Relaxed structures: NaTaO3/CaTiO3 on CaTiO3(001)

Each layer is strained to the substrate's lattice, and an alloy is one ordered cell. In a superlattice, the layers' middles were held while the interfaces relaxed.

Bulk NaTaO3, strained in its (001) plane, started from a⁻a⁻c⁺ tilts (NaTaO3), relaxed in r2SCAN:
{"group": "Pnma", "cell": {"a": 5.401, "b": 7.83, "c": 5.401}, "sites": [["Na", "4c", 0.0259, 0.75, 0.5004], ["O", "4c", 0.0156, 0.25, 0.0623], ["O", "8d", 0.1984, 0.032, 0.698], ["Ta", "4a", 0, 0, 0]]}

Bulk NaTaO3, strained in its (001) plane, started from a⁻a⁻c⁻ tilts (NaTaO3), relaxed in r2SCAN:
{"group": "C2/c", "cell": {"a": 9.524, "b": 5.401, "c": 5.401, "beta": 123.96}, "sites": [["Na", "4e", 0, 0.2408, 0.75], ["O", "4e", 0, 0.2085, 0.25], ["O", "8f", 0.2305, 0.4434, 0.7873], ["Ta", "4d", 0.25, 0.25, 0.5]]}

Bulk CaTiO3, strained in its (001) plane, started from a⁻a⁻c⁻ tilts (CaTiO3), relaxed in r2SCAN:
{"group": "C2/c", "cell": {"a": 9.371, "b": 5.401, "c": 5.401, "beta": 124.86}, "sites": [["Ca", "4e", 0, 0.2555, 0.75], ["O", "4e", 0, 0.3071, 0.25], ["O", "8f", 0.2232, 0.0455, 0.1778], ["Ti", "4d", 0.25, 0.25, 0.5]]}

A superlattice of the two layers (11 Ca, 13 Na, 72 O, 13 Ta and 11 Ti atoms), relaxed in r2SCAN:
120
Lattice="5.401 0 0 0 5.401 0 0 0 46.4214" pbc="T T T"
O 3.832 1.158 0.332
O 4.265 3.871 0.323
O 0.403 0.099 1.909
Ca 5.356 2.471 1.919
O 2.284 2.808 1.911
Ca 2.736 5.193 1.93
O 3.835 1.146 3.514
O 4.265 3.841 3.513
Ti 2.699 2.687 3.833
Ti 0.007 5.384 3.795
O 1.139 1.574 4.117
O 1.57 4.274 4.12
Ca 2.667 0.201 5.727
O 3.115 2.607 5.722
Ca 0.039 2.908 5.724
O 4.991 5.306 5.723
O 1.138 1.563 7.322
O 1.563 4.263 7.322
Ti 0 0 7.627
Ti 2.7 2.7 7.627
O 3.838 1.138 7.933
O 4.263 3.838 7.933
O 0.414 0.097 9.534
Ca 5.363 2.495 9.534
O 2.286 2.797 9.534
Ca 2.739 5.195 9.534
O 3.838 1.138 11.135
O 4.263 3.838 11.135
Ti 0 0 11.441
Ti 2.7 2.7 11.441
O 1.138 1.563 11.747
O 1.563 4.263 11.747
Ca 2.662 0.206 13.348
O 3.115 2.604 13.348
Ca 0.038 2.906 13.348
O 4.987 5.304 13.348
O 1.137 1.556 14.947
O 1.563 4.256 14.94
Ti 2.701 2.707 15.25
Ti 5.398 0.007 15.251
O 3.836 1.128 15.561
O 4.265 3.829 15.559
O 0.413 0.082 17.158
Ca 5.359 2.495 17.179
O 2.288 2.803 17.156
Ca 2.755 5.176 17.181
O 3.843 1.181 18.732
O 4.231 3.863 18.797
Ti 2.7 2.623 19.041
Ti 0.056 5.362 19.055
O 1.1 1.592 19.314
O 1.506 4.242 19.35
Na 2.702 0.119 20.867
Ca 0.009 2.897 20.871
O 3.077 2.588 21.017
O 5.024 5.336 21.02
O 1.598 4.306 22.641
O 1.031 1.658 22.66
Ta 5.382 0.023 22.931
Ta 2.711 2.702 22.933
O 3.74 1.053 23.247
O 4.351 3.742 23.165
O 0.353 0.084 24.895
Na 0.003 2.568 24.913
O 2.353 2.812 24.896
Na 2.688 5.252 24.93
O 3.776 1.085 26.594
O 4.327 3.785 26.597
Ta 0.002 0.002 26.849
Ta 2.697 2.704 26.85
O 1.069 1.638 27.098
O 1.632 4.338 27.112
Na 2.705 0.144 28.813
O 3.039 2.617 28.806
Na 5.398 2.843 28.809
O 5.062 5.321 28.806
O 1.07 1.629 30.512
O 1.631 4.329 30.512
Ta 0 0 30.762
Ta 2.7 2.7 30.762
O 3.77 1.072 31.013
O 4.331 3.772 31.013
O 0.337 0.084 32.72
Na 0.002 2.561 32.72
O 2.364 2.785 32.72
Na 2.698 5.261 32.72
O 3.77 1.072 34.427
O 4.331 3.772 34.427
Ta 0 0 34.677
Ta 2.7 2.7 34.677
O 1.07 1.629 34.927
O 1.631 4.329 34.927
Na 2.703 0.14 36.634
O 3.037 2.616 36.634
Na 5.399 2.84 36.634
O 5.064 5.317 36.634
O 1.067 1.629 38.337
O 1.629 4.328 38.338
Ta 2.697 2.698 38.574
Ta 5.4 5.399 38.607
O 3.767 1.075 38.844
O 4.324 3.773 38.845
O 0.336 0.085 40.55
Na 5.392 2.55 40.546
O 2.346 2.786 40.541
Na 2.696 5.257 40.544
O 3.768 1.072 42.245
O 4.321 3.773 42.243
Ta 2.692 2.692 42.465
Ta 5.395 5.392 42.538
O 1.07 1.624 42.76
O 1.624 4.319 42.76
O 3.057 2.614 44.446
Na 2.704 0.112 44.462
Na 5.393 2.827 44.465
O 5.052 5.313 44.467
O 1.061 1.634 46.182
O 1.609 4.351 46.18
Ta 2.674 2.668 46.349
Ti 0.02 5.353 46.362
